Relaxed structures from a DFT study of Be on Zn's site at the inversion domain boundary of the type IDB* on (10-10) in ZnO (P63mc)

They can include metastable forms and reference structures, such as a clean host or a free molecule. Learned potentials proposed many of the starting structures, and made any amorphous part.

A guest at one site (BeO144Zn143), relaxed in r2SCAN:
288
Lattice="9.7068 0 0 0 10.4233 0 0 0 33.7427" pbc="T T T"
O 0.028 3.205 0.909
O 3.206 3.205 0.909
O 6.471 3.222 0.892
Zn 0.021 5.193 0.904
Zn 3.214 5.193 0.904
Zn 6.471 5.201 0.891
O 0 8.435 0.899
O 3.234 8.435 0.899
O 6.471 8.425 0.891
Zn 6.471 10.405 0.907
Zn 0.036 10.41 0.969
Zn 3.198 10.41 0.969
O 4.851 0.624 1.824
O 8.091 0.624 1.824
Zn 4.849 2.599 1.816
Zn 8.092 2.599 1.816
O 4.846 5.813 1.821
O 8.095 5.813 1.821
O 1.617 5.884 1.833
Zn 4.852 7.793 1.819
Zn 8.089 7.793 1.819
Zn 1.617 2.517 1.86
Zn 1.617 7.867 1.867
O 1.617 0.527 2.069
O 4.828 3.202 3.696
O 8.113 3.202 3.696
O 1.617 3.253 3.679
Zn 1.617 5.209 3.683
Zn 4.833 5.192 3.695
Zn 8.108 5.192 3.695
O 4.851 8.44 3.681
O 8.09 8.44 3.681
O 1.617 8.695 3.679
Be 1.617 10.393 3.675
Zn 4.797 10.416 3.686
Zn 8.144 10.416 3.686
O 0.211 0.523 4.472
O 3.023 0.523 4.472
O 6.471 0.601 4.576
Zn 0.039 2.51 4.571
Zn 3.196 2.51 4.571
Zn 6.471 2.581 4.589
O 6.47 5.815 4.597
O 0.012 5.888 4.595
O 3.222 5.888 4.595
Zn 6.47 7.795 4.592
Zn 0.042 7.869 4.572
Zn 3.192 7.869 4.572
O 0.005 3.213 6.424
O 3.23 3.212 6.424
Zn 0.042 10.416 6.401
Zn 3.193 10.416 6.401
O 6.471 3.22 6.458
Zn 0.003 5.201 6.452
Zn 3.232 5.201 6.451
Zn 6.471 5.202 6.478
O 0.009 8.439 6.463
O 3.225 8.439 6.463
O 6.471 8.428 6.466
Zn 6.471 10.407 6.46
O 4.823 0.591 7.322
O 8.119 0.591 7.322
Zn 4.843 2.624 7.349
Zn 8.098 2.624 7.349
O 1.617 0.61 7.37
Zn 1.617 2.636 7.366
O 1.617 5.788 7.383
O 4.845 5.798 7.378
O 8.096 5.798 7.379
Zn 1.617 7.82 7.377
Zn 4.844 7.831 7.362
Zn 8.098 7.831 7.362
Zn 1.618 0.628 9.335
Zn 4.843 0.616 9.305
Zn 8.1 0.616 9.305
O 4.851 2.645 9.317
O 8.092 2.645 9.317
O 1.618 2.661 9.332
Zn 4.852 5.839 9.348
Zn 8.09 5.839 9.348
O 1.618 7.856 9.343
O 4.852 7.867 9.333
O 8.091 7.867 9.333
Zn 1.618 5.827 9.353
O 3.237 0.027 10.249
O 6.471 0.032 10.223
O 9.706 0.027 10.249
Zn 6.471 3.249 10.23
Zn 3.241 3.253 10.244
Zn 9.702 3.253 10.244
Zn 0.001 8.468 10.249
Zn 3.235 8.468 10.249
Zn 6.471 8.472 10.24
O 3.239 5.234 10.266
O 6.471 5.232 10.257
O 9.704 5.234 10.266
Zn 3.238 0.661 12.124
Zn 6.472 0.66 12.105
Zn 9.706 0.661 12.124
O -0.001 2.637 12.123
O 3.237 2.637 12.123
O 6.472 2.637 12.113
Zn 0 5.874 12.136
Zn 3.237 5.874 12.136
Zn 6.472 5.873 12.128
O 0 7.851 12.128
O 3.237 7.851 12.128
O 6.472 7.851 12.119
O 1.618 0.034 13.056
O 4.859 0.033 13.051
O 8.084 0.033 13.051
Zn 1.618 3.262 13.056
Zn 4.857 3.262 13.054
Zn 8.086 3.262 13.054
O 1.618 5.243 13.064
O 4.856 5.243 13.063
O 8.087 5.243 13.063
Zn 1.618 8.476 13.061
Zn 4.856 8.476 13.058
Zn 8.087 8.476 13.058
Zn 1.619 0.66 14.928
Zn 4.856 0.659 14.924
Zn 8.088 0.659 14.924
O 1.619 2.639 14.929
O 4.855 2.639 14.927
O 8.089 2.639 14.927
Zn 1.619 5.871 14.935
Zn 4.855 5.871 14.933
Zn 8.089 5.871 14.933
O 1.619 7.851 14.932
O 4.855 7.851 14.93
O 8.089 7.851 14.93
O -0.001 0.034 15.864
O 3.238 0.034 15.864
O 6.472 0.034 15.866
Zn 0 3.264 15.865
Zn 3.237 3.264 15.865
Zn 6.472 3.265 15.866
O 0 5.245 15.87
O 3.237 5.245 15.87
O 6.472 5.245 15.871
Zn 0 8.477 15.867
Zn 3.237 8.477 15.867
Zn 6.472 8.477 15.868
Zn 0.001 0.66 17.736
Zn 3.237 0.66 17.736
Zn 6.472 0.66 17.737
O 0.001 2.64 17.736
O 3.237 2.64 17.736
O 6.472 2.64 17.737
Zn 0.001 5.871 17.74
Zn 3.237 5.871 17.74
Zn 6.472 5.871 17.741
O 0.001 7.852 17.738
O 3.237 7.852 17.738
O 6.472 7.852 17.738
O 1.619 0.035 18.676
O 4.854 0.035 18.676
O 8.09 0.035 18.676
Zn 1.619 3.266 18.673
Zn 4.854 3.266 18.673
Zn 8.09 3.266 18.673
O 1.619 5.246 18.677
O 4.854 5.246 18.678
O 8.09 5.246 18.678
Zn 1.619 8.479 18.674
Zn 4.854 8.479 18.675
Zn 8.09 8.479 18.675
Zn 1.619 0.66 20.549
Zn 4.854 0.66 20.549
Zn 8.09 0.66 20.549
O 1.619 2.64 20.544
O 4.854 2.64 20.545
O 8.09 2.64 20.545
Zn 1.619 5.871 20.549
Zn 4.854 5.872 20.55
Zn 8.09 5.872 20.55
O 1.619 7.853 20.546
O 4.854 7.852 20.546
O 8.09 7.852 20.546
O 0.001 0.036 21.486
O 3.237 0.036 21.486
O 6.472 0.036 21.486
Zn 0.001 3.27 21.476
Zn 3.237 3.27 21.476
Zn 6.472 3.271 21.476
O 0.001 5.247 21.485
O 3.237 5.247 21.485
O 6.472 5.247 21.485
Zn 0.001 8.482 21.477
Zn 3.237 8.482 21.477
Zn 6.472 8.482 21.477
O 0 2.635 23.349
O 3.237 2.635 23.349
O 6.472 2.635 23.349
Zn 0 0.652 23.367
Zn 3.237 0.652 23.368
Zn 6.472 0.653 23.367
Zn 0 5.865 23.365
Zn 3.237 5.865 23.365
Zn 6.472 5.865 23.366
O 0 7.848 23.35
O 3.237 7.848 23.35
O 6.472 7.848 23.35
O 1.619 0.053 24.284
O 4.855 0.054 24.287
O 8.089 0.054 24.287
Zn 1.619 3.233 24.264
Zn 4.855 3.233 24.266
Zn 8.089 3.233 24.266
O 1.619 5.263 24.28
O 4.855 5.263 24.281
O 8.09 5.263 24.281
Zn 1.619 8.446 24.266
Zn 4.855 8.446 24.268
Zn 8.089 8.446 24.268
O 1.618 3.191 26.235
O 4.855 3.191 26.237
O 8.088 3.191 26.237
Zn 1.618 5.222 26.25
O 1.618 8.404 26.236
O 4.855 8.404 26.238
O 8.088 8.404 26.238
Zn 1.618 0.01 26.255
Zn 4.856 0.01 26.259
Zn 8.087 0.01 26.259
Zn 4.855 5.222 26.251
Zn 8.088 5.222 26.251
O 0 0.607 27.175
O 3.236 0.607 27.175
O 6.472 0.607 27.184
Zn 0 2.59 27.15
Zn 3.236 2.59 27.15
Zn 6.471 2.589 27.156
O 0 5.82 27.165
O 3.236 5.82 27.165
O 6.472 5.82 27.17
Zn 0 7.802 27.152
Zn 3.236 7.802 27.152
Zn 6.471 7.804 27.157
O -0.001 3.208 29.031
O 3.236 3.208 29.031
O 6.471 3.207 29.038
Zn -0.001 5.185 29.038
Zn 3.236 5.185 29.038
Zn 6.471 5.185 29.043
O 0 8.421 29.031
O 3.235 8.421 29.031
O 6.471 8.423 29.037
Zn 0 10.397 29.048
Zn 3.235 10.397 29.048
Zn 6.471 10.4 29.063
O 1.618 0.602 29.985
O 4.847 0.603 29.992
O 8.095 0.603 29.992
Zn 1.618 2.583 29.964
Zn 4.851 2.583 29.97
Zn 8.091 2.583 29.97
O 1.618 5.816 29.966
O 4.852 5.817 29.969
O 8.09 5.817 29.969
Zn 1.618 7.796 29.966
Zn 4.851 7.798 29.97
Zn 8.091 7.799 29.97
O 1.617 3.21 31.834
O 4.847 3.209 31.843
O 8.095 3.209 31.843
Zn 1.617 5.19 31.835
Zn 4.849 5.19 31.84
Zn 8.092 5.19 31.84
O 1.617 8.421 31.836
O 4.846 8.427 31.84
O 8.096 8.427 31.84
Zn 1.617 10.399 31.857
Zn 4.835 10.406 31.87
Zn 8.106 10.406 31.87
O 0.019 0.604 32.829
O 3.216 0.604 32.829
O 6.471 0.606 32.778
Zn 0.006 2.585 32.779
Zn 3.228 2.585 32.779
Zn 6.471 2.583 32.768
O 0.003 5.816 32.775
O 3.232 5.816 32.775
O 6.471 5.822 32.764
Zn 0.004 7.797 32.78
Zn 3.231 7.797 32.78
Zn 6.471 7.803 32.763

A guest at one site (BeO144Zn143), relaxed in r2SCAN:
288
Lattice="9.7068 0 0 0 10.4233 0 0 0 33.7427" pbc="T T T"
Zn 0.042 0.048 0.908
Zn 3.193 0.048 0.908
O 6.471 3.201 0.908
Zn 0.039 5.115 0.907
Zn 3.197 5.115 0.907
Zn 6.471 5.185 0.888
O 6.471 8.413 0.887
O 0.012 8.486 0.89
O 3.223 8.486 0.89
Zn 6.471 10.397 0.889
O 0.211 3.124 1.011
O 3.024 3.124 1.011
O 4.85 0.615 1.805
O 8.091 0.616 1.805
O 1.617 0.873 1.806
Be 1.617 2.569 1.81
Zn 4.797 2.591 1.8
Zn 8.144 2.591 1.8
O 4.829 5.801 1.79
O 8.113 5.801 1.79
O 1.618 5.852 1.806
Zn 1.617 7.807 1.803
Zn 4.834 7.789 1.792
Zn 8.108 7.789 1.792
O 1.617 3.128 3.414
Zn 1.617 0.044 3.619
Zn 1.618 5.118 3.626
O 4.851 3.224 3.661
O 8.091 3.224 3.661
Zn 4.85 5.199 3.672
Zn 8.092 5.199 3.672
O 4.846 8.413 3.665
O 8.096 8.413 3.665
O 1.618 8.484 3.653
Zn 4.853 10.394 3.668
Zn 8.089 10.394 3.668
Zn 0.037 2.584 4.508
Zn 3.198 2.583 4.508
O 0.001 0.612 4.585
O 3.234 0.612 4.585
O 6.471 0.601 4.593
Zn 6.471 2.578 4.572
O 0.028 5.804 4.577
O 3.207 5.804 4.577
O 6.471 5.821 4.595
Zn 0.021 7.787 4.575
Zn 3.214 7.787 4.575
Zn 6.471 7.796 4.588
O 0.019 3.21 6.394
O 3.216 3.21 6.394
O 6.471 3.212 6.446
O 0.003 8.422 6.448
O 3.232 8.422 6.448
Zn 0.007 5.193 6.461
Zn 3.228 5.193 6.461
Zn 6.471 5.191 6.473
O 6.471 8.428 6.46
Zn 0.004 10.405 6.456
Zn 3.231 10.405 6.456
Zn 6.471 10.41 6.473
Zn 1.617 2.609 7.347
Zn 4.834 2.616 7.332
Zn 8.107 2.616 7.332
O 1.617 0.582 7.378
O 4.846 0.589 7.373
O 8.096 0.589 7.373
O 1.618 5.796 7.385
O 4.846 5.794 7.376
O 8.095 5.794 7.376
Zn 1.617 7.827 7.369
Zn 4.849 7.826 7.363
Zn 8.093 7.826 7.363
Zn 1.617 0.631 9.346
Zn 4.851 0.638 9.341
Zn 8.091 0.638 9.341
O 1.617 2.663 9.317
O 4.847 2.668 9.309
O 8.094 2.668 9.309
Zn 4.851 5.84 9.348
Zn 8.091 5.84 9.348
O 1.617 7.872 9.338
O 4.852 7.869 9.333
O 8.089 7.869 9.333
Zn 1.617 5.842 9.354
Zn 0 3.261 10.24
Zn 3.234 3.261 10.24
Zn 6.471 3.26 10.226
Zn 3.237 8.476 10.249
Zn 6.471 8.477 10.243
Zn 9.705 8.476 10.249
O 3.237 0.035 10.262
O 6.471 0.037 10.255
O 9.705 0.035 10.262
O 0 5.243 10.267
O 3.235 5.243 10.267
O 6.471 5.242 10.26
Zn -0.001 0.669 12.135
Zn 3.236 0.669 12.135
Zn 6.471 0.669 12.13
O 0 2.645 12.121
O 3.235 2.645 12.121
O 6.471 2.646 12.111
Zn -0.001 5.881 12.138
Zn 3.236 5.881 12.138
Zn 6.471 5.88 12.132
O -0.001 7.857 12.129
O 3.236 7.857 12.129
O 6.471 7.857 12.124
O 1.617 0.039 13.066
O 4.855 0.039 13.064
O 8.087 0.039 13.064
Zn 1.617 3.269 13.059
Zn 4.855 3.269 13.055
Zn 8.086 3.269 13.055
O 1.617 5.25 13.068
O 4.855 5.25 13.066
O 8.087 5.25 13.066
Zn 1.617 8.481 13.063
Zn 4.855 8.481 13.062
Zn 8.087 8.481 13.062
Zn 1.618 0.665 14.937
Zn 4.854 0.665 14.935
Zn 8.088 0.665 14.935
O 1.618 2.645 14.931
O 4.854 2.645 14.928
O 8.088 2.645 14.928
Zn 1.618 5.876 14.939
Zn 4.854 5.876 14.937
Zn 8.088 5.876 14.937
O 1.618 7.856 14.935
O 4.854 7.856 14.934
O 8.088 7.856 14.934
O -0.001 0.038 15.873
O 3.236 0.038 15.873
O 6.471 0.038 15.873
Zn 3.236 3.269 15.869
Zn 6.471 3.269 15.869
Zn 9.706 3.269 15.869
O -0.001 5.249 15.874
O 3.236 5.249 15.874
O 6.471 5.249 15.874
Zn -0.001 8.481 15.872
Zn 3.236 8.481 15.871
Zn 6.471 8.481 15.872
Zn 0 0.663 17.744
Zn 3.235 0.663 17.744
Zn 6.471 0.663 17.744
O 0 2.644 17.741
O 3.236 2.644 17.741
O 6.471 2.644 17.74
Zn 0 5.874 17.745
Zn 3.235 5.874 17.745
Zn 6.471 5.874 17.745
O 0 7.855 17.742
O 3.235 7.855 17.742
O 6.471 7.855 17.742
O 1.618 0.038 18.682
O 4.853 0.038 18.681
O 8.089 0.038 18.681
Zn 1.618 3.269 18.679
Zn 4.853 3.269 18.679
Zn 8.089 3.269 18.679
O 1.618 5.249 18.683
O 4.853 5.249 18.683
O 8.089 5.249 18.683
Zn 1.618 8.481 18.679
Zn 4.853 8.481 18.679
Zn 8.089 8.481 18.679
O 1.618 7.854 20.55
O 4.853 7.854 20.549
O 8.089 7.854 20.549
Zn 1.618 0.662 20.554
Zn 4.853 0.662 20.554
Zn 8.089 0.662 20.554
O 1.618 2.643 20.551
O 4.853 2.643 20.551
O 8.089 2.643 20.551
Zn 1.618 5.873 20.556
Zn 4.853 5.873 20.555
Zn 8.089 5.873 20.555
O 0 0.037 21.489
O 3.236 0.037 21.489
O 6.471 0.037 21.489
Zn -0.001 3.272 21.484
Zn 3.236 3.272 21.484
Zn 6.471 3.272 21.483
O 0 5.248 21.491
O 3.236 5.248 21.491
O 6.471 5.248 21.491
Zn 0 8.483 21.481
Zn 3.236 8.483 21.481
Zn 6.471 8.483 21.481
Zn -0.001 0.654 23.37
Zn 3.236 0.654 23.37
Zn 6.471 0.654 23.369
O 3.237 2.637 23.358
O 6.471 2.637 23.357
O 9.705 2.637 23.358
Zn 3.237 5.864 23.372
Zn 6.471 5.864 23.372
Zn 9.706 5.864 23.372
O -0.001 7.847 23.353
O 3.236 7.847 23.353
O 6.471 7.846 23.353
O 1.618 0.052 24.283
O 4.854 0.052 24.285
O 8.088 0.052 24.285
Zn 1.618 3.232 24.275
Zn 4.855 3.231 24.279
Zn 8.087 3.231 24.279
O 1.618 5.262 24.286
O 4.854 5.262 24.29
O 8.088 5.262 24.29
Zn 1.618 8.446 24.267
Zn 4.854 8.446 24.269
Zn 8.088 8.446 24.269
O 1.618 3.193 26.246
O 1.618 8.405 26.237
O 4.856 8.405 26.239
O 8.087 8.405 26.239
Zn 1.618 0.012 26.253
Zn 4.857 0.013 26.255
Zn 8.086 0.013 26.255
O 4.859 3.193 26.251
O 8.084 3.193 26.251
Zn 1.618 5.223 26.256
Zn 4.856 5.223 26.259
Zn 8.087 5.223 26.259
O -0.001 0.61 27.167
O 3.236 0.61 27.167
O 6.471 0.611 27.177
Zn 3.237 2.592 27.162
Zn 6.471 2.594 27.183
Zn 9.705 2.592 27.162
O 0 5.821 27.172
O 3.236 5.821 27.172
O 6.471 5.819 27.182
Zn 0 7.803 27.151
Zn 3.236 7.803 27.151
Zn 6.471 7.803 27.158
O 3.238 3.207 29.044
O 9.704 3.207 29.044
Zn 0.001 5.182 29.042
Zn 3.235 5.182 29.042
O 3.237 8.421 29.03
O 6.471 8.42 29.039
O 9.705 8.421 29.03
Zn 3.238 10.398 29.039
Zn 9.704 10.398 29.039
O 6.471 3.203 29.072
Zn 6.471 5.181 29.054
Zn 6.471 10.399 29.051
O 1.618 0.602 29.964
O 4.851 0.605 29.976
O 8.091 0.605 29.976
Zn 1.618 2.582 29.978
Zn 4.843 2.584 30.005
Zn 8.099 2.584 30.005
O 1.618 5.818 29.969
O 4.85 5.81 29.979
O 8.093 5.81 29.979
Zn 1.618 7.797 29.961
Zn 4.851 7.792 29.967
Zn 8.091 7.792 29.967
O 1.618 3.222 31.841
Zn 1.618 5.199 31.838
Zn 4.844 5.185 31.849
Zn 8.098 5.185 31.849
O 1.618 8.41 31.836
O 4.846 8.415 31.838
O 8.096 8.415 31.838
Zn 1.618 10.39 31.83
Zn 4.844 10.396 31.846
Zn 8.098 10.396 31.845
O 4.823 3.202 31.891
O 8.119 3.202 31.891
O 0.009 0.611 32.764
O 3.226 0.611 32.764
O 6.471 0.597 32.762
Zn 0.044 2.585 32.834
Zn 3.192 2.585 32.835
Zn 6.471 2.573 32.778
O 0.004 5.805 32.797
O 3.231 5.804 32.797
O 6.471 5.811 32.762
Zn 0.003 7.791 32.785
Zn 3.232 7.791 32.785
Zn 6.471 7.791 32.76

A guest at one site (BeO144Zn143), relaxed in r2SCAN:
288
Lattice="9.7068 0 0 0 10.4233 0 0 0 33.7427" pbc="T T T"
O 3.211 3.199 0.894
O 6.495 3.199 0.894
O 0 3.251 0.877
Zn 0 5.206 0.878
Zn 3.216 5.188 0.89
Zn 6.49 5.188 0.89
O 3.233 8.437 0.878
O 6.473 8.437 0.878
O 0 8.694 0.877
Be 0 10.39 0.872
Zn 3.179 10.413 0.882
Zn 6.527 10.413 0.882
O 1.406 0.522 1.671
O 8.3 0.522 1.671
O 4.853 0.599 1.774
Zn 1.579 2.512 1.775
Zn 8.128 2.512 1.775
Zn 4.853 2.583 1.795
O 4.853 5.812 1.796
O 1.605 5.884 1.793
O 8.101 5.884 1.793
Zn 4.853 7.795 1.793
Zn 1.575 7.868 1.775
Zn 8.131 7.868 1.775
O 1.613 3.203 3.628
O 8.093 3.203 3.628
Zn 1.614 5.19 3.642
Zn 8.092 5.19 3.642
Zn 1.573 10.407 3.592
Zn 4.853 10.395 3.648
Zn 8.133 10.407 3.592
O 4.853 3.21 3.663
Zn 4.853 5.19 3.668
O 1.608 8.432 3.662
O 4.853 8.419 3.664
O 8.098 8.432 3.662
O 3.205 0.599 4.533
O 6.501 0.599 4.533
O 0 0.62 4.584
Zn 0 2.594 4.582
Zn 3.226 2.579 4.569
Zn 6.48 2.579 4.569
O 0 5.807 4.59
O 3.228 5.813 4.586
O 6.479 5.813 4.586
Zn 0 7.784 4.591
Zn 3.226 7.791 4.575
Zn 6.48 7.791 4.575
O 3.231 3.214 6.441
O 6.476 3.214 6.441
O 3.234 8.431 6.447
O 6.473 8.431 6.447
Zn 3.226 10.413 6.428
Zn 6.481 10.413 6.428
O 0 3.22 6.452
Zn 0 5.202 6.472
Zn 3.233 5.197 6.466
Zn 6.474 5.197 6.465
O 0 8.428 6.459
Zn 0 10.409 6.456
O 4.853 0.587 7.341
Zn 4.853 2.618 7.35
O 1.621 0.588 7.369
O 8.086 0.588 7.369
Zn 1.617 2.616 7.364
Zn 8.089 2.616 7.364
O 1.619 5.801 7.384
O 4.853 5.8 7.375
O 8.087 5.801 7.384
Zn 1.621 7.832 7.37
Zn 4.853 7.834 7.359
Zn 8.086 7.832 7.37
Zn 1.62 0.622 9.34
Zn 4.854 0.619 9.318
Zn 8.088 0.622 9.34
O 4.854 2.65 9.32
O 1.619 2.653 9.333
O 8.09 2.653 9.333
Zn 4.854 5.839 9.345
O 1.619 7.867 9.339
O 4.854 7.869 9.33
O 8.089 7.867 9.339
Zn 1.619 5.838 9.353
Zn 8.089 5.838 9.353
Zn 0.001 3.255 10.248
Zn 3.24 3.254 10.243
Zn 6.468 3.254 10.243
Zn 3.239 8.47 10.249
Zn 6.47 8.47 10.249
O 0.001 0.029 10.259
O 3.242 0.029 10.254
O 6.467 0.029 10.254
O 0.001 5.238 10.267
O 3.239 5.237 10.264
O 6.469 5.237 10.264
Zn 0.001 8.469 10.252
Zn 0.001 0.663 12.133
Zn 3.239 0.662 12.128
Zn 6.47 0.662 12.129
O 0.001 2.639 12.128
O 3.238 2.639 12.124
O 6.471 2.639 12.124
Zn 0.001 5.874 12.139
Zn 3.237 5.874 12.136
Zn 6.471 5.874 12.136
O 0.001 7.851 12.131
O 3.237 7.851 12.129
O 6.471 7.851 12.129
O 1.621 0.034 13.063
O 4.854 0.033 13.065
O 8.088 0.034 13.063
Zn 1.62 3.263 13.061
Zn 4.854 3.264 13.062
Zn 8.089 3.263 13.061
O 1.62 5.244 13.068
O 4.854 5.244 13.069
O 8.089 5.244 13.068
Zn 1.62 8.476 13.064
Zn 4.854 8.476 13.065
Zn 8.089 8.476 13.064
Zn 1.619 0.66 14.935
Zn 4.854 0.66 14.936
Zn 8.09 0.66 14.935
O 1.619 2.639 14.934
O 4.854 2.639 14.934
O 8.09 2.639 14.934
Zn 1.619 5.871 14.939
Zn 4.854 5.871 14.939
Zn 8.09 5.871 14.939
O 1.619 7.852 14.936
O 4.854 7.851 14.937
O 8.09 7.852 14.936
O 0.001 0.035 15.874
O 3.237 0.034 15.875
O 6.472 0.034 15.875
Zn 0.001 3.265 15.871
Zn 3.237 3.265 15.872
Zn 6.472 3.265 15.872
O 0.001 5.245 15.875
O 3.237 5.245 15.876
O 6.472 5.245 15.876
Zn 0.001 8.477 15.873
Zn 3.237 8.477 15.874
Zn 6.472 8.477 15.874
Zn 0.001 0.66 17.745
Zn 3.237 0.66 17.746
Zn 6.472 0.66 17.746
O 0.001 2.64 17.743
O 3.237 2.64 17.743
O 6.472 2.64 17.743
Zn 0.001 5.872 17.746
Zn 3.237 5.872 17.746
Zn 6.472 5.872 17.746
O 0.001 7.852 17.744
O 3.237 7.852 17.744
O 6.472 7.852 17.744
O 1.619 0.036 18.685
O 4.854 0.036 18.685
O 8.09 0.036 18.685
Zn 1.619 3.267 18.68
Zn 4.854 3.267 18.68
Zn 8.09 3.267 18.68
O 1.619 5.247 18.684
O 4.854 5.247 18.684
O 8.09 5.247 18.684
Zn 1.619 8.479 18.681
Zn 4.854 8.479 18.681
Zn 8.09 8.479 18.681
Zn 1.62 0.66 20.558
Zn 4.854 0.661 20.558
Zn 8.089 0.66 20.558
O 1.619 2.641 20.551
O 4.854 2.641 20.551
O 8.089 2.641 20.551
Zn 1.619 5.872 20.556
Zn 4.854 5.872 20.556
Zn 8.089 5.872 20.556
O 1.619 7.853 20.553
O 4.854 7.853 20.552
O 8.089 7.853 20.553
O 0.001 0.037 21.493
O 3.237 0.037 21.496
O 6.471 0.037 21.496
Zn 0.001 3.271 21.481
Zn 3.237 3.272 21.483
Zn 6.472 3.271 21.483
O 0.001 5.248 21.49
O 3.237 5.249 21.492
O 6.472 5.248 21.492
Zn 0.001 8.483 21.482
Zn 3.237 8.483 21.484
Zn 6.471 8.483 21.484
Zn 0.001 0.653 23.375
Zn 3.238 0.653 23.378
Zn 6.47 0.653 23.378
O 0.001 2.636 23.353
O 3.238 2.636 23.355
O 6.47 2.636 23.355
Zn 0.001 5.866 23.37
Zn 3.238 5.867 23.372
Zn 6.47 5.867 23.372
O 0.001 7.849 23.355
O 3.238 7.85 23.358
O 6.47 7.85 23.358
O 1.618 0.055 24.294
O 4.854 0.058 24.304
O 8.09 0.055 24.294
Zn 1.619 3.234 24.269
Zn 4.854 3.233 24.275
Zn 8.089 3.234 24.269
O 1.619 5.264 24.284
O 4.854 5.263 24.289
O 8.089 5.264 24.284
Zn 1.618 8.447 24.272
Zn 8.09 8.447 24.272
Zn 4.854 8.451 24.279
O 1.618 3.191 26.239
O 4.853 3.19 26.246
O 8.088 3.191 26.239
O 1.617 8.404 26.241
O 4.853 8.406 26.249
O 8.089 8.404 26.241
Zn 1.618 0.009 26.265
Zn 4.853 0.011 26.28
Zn 8.089 0.009 26.265
Zn 1.618 5.222 26.253
Zn 4.853 5.222 26.259
Zn 8.088 5.222 26.253
O 0 0.606 27.187
O 3.229 0.606 27.194
O 6.477 0.606 27.194
Zn 0 2.589 27.153
Zn 3.233 2.589 27.159
Zn 6.473 2.589 27.159
O 0 5.82 27.168
O 3.234 5.821 27.172
O 6.473 5.821 27.172
Zn 0 7.802 27.156
Zn 3.233 7.804 27.16
Zn 6.473 7.804 27.16
O 0 3.208 29.031
O 3.229 3.206 29.04
O 6.477 3.206 29.04
Zn 0 5.185 29.038
Zn 3.232 5.184 29.044
Zn 6.475 5.184 29.044
O 0 8.419 29.035
O 3.228 8.425 29.039
O 6.478 8.425 29.038
Zn 0 10.394 29.06
Zn 3.217 10.401 29.074
Zn 6.489 10.401 29.074
O 1.598 0.602 30.027
O 4.853 0.604 29.976
O 8.108 0.602 30.027
Zn 1.611 2.584 29.975
Zn 4.853 2.582 29.964
Zn 8.096 2.583 29.975
O 1.614 5.814 29.973
O 4.853 5.82 29.961
O 8.092 5.814 29.973
Zn 1.613 7.795 29.976
Zn 4.853 7.801 29.959
Zn 8.093 7.795 29.976
O 1.589 3.203 31.849
O 4.853 3.22 31.832
O 8.117 3.203 31.849
Zn 1.596 5.19 31.845
Zn 4.853 5.198 31.832
Zn 8.11 5.19 31.845
O 1.616 8.433 31.84
O 4.853 8.422 31.831
O 8.089 8.433 31.84
Zn 4.853 10.403 31.849
Zn 1.58 10.408 31.91
Zn 8.126 10.408 31.91
O 3.233 0.622 32.764
O 6.473 0.622 32.764
Zn 0 2.515 32.802
Zn 3.232 2.597 32.757
Zn 6.474 2.597 32.757
O 3.228 5.811 32.761
O 6.477 5.811 32.761
O 0 5.883 32.773
Zn 3.235 7.791 32.759
Zn 6.471 7.791 32.759
Zn -0.001 7.865 32.808
O 0 0.525 33.011
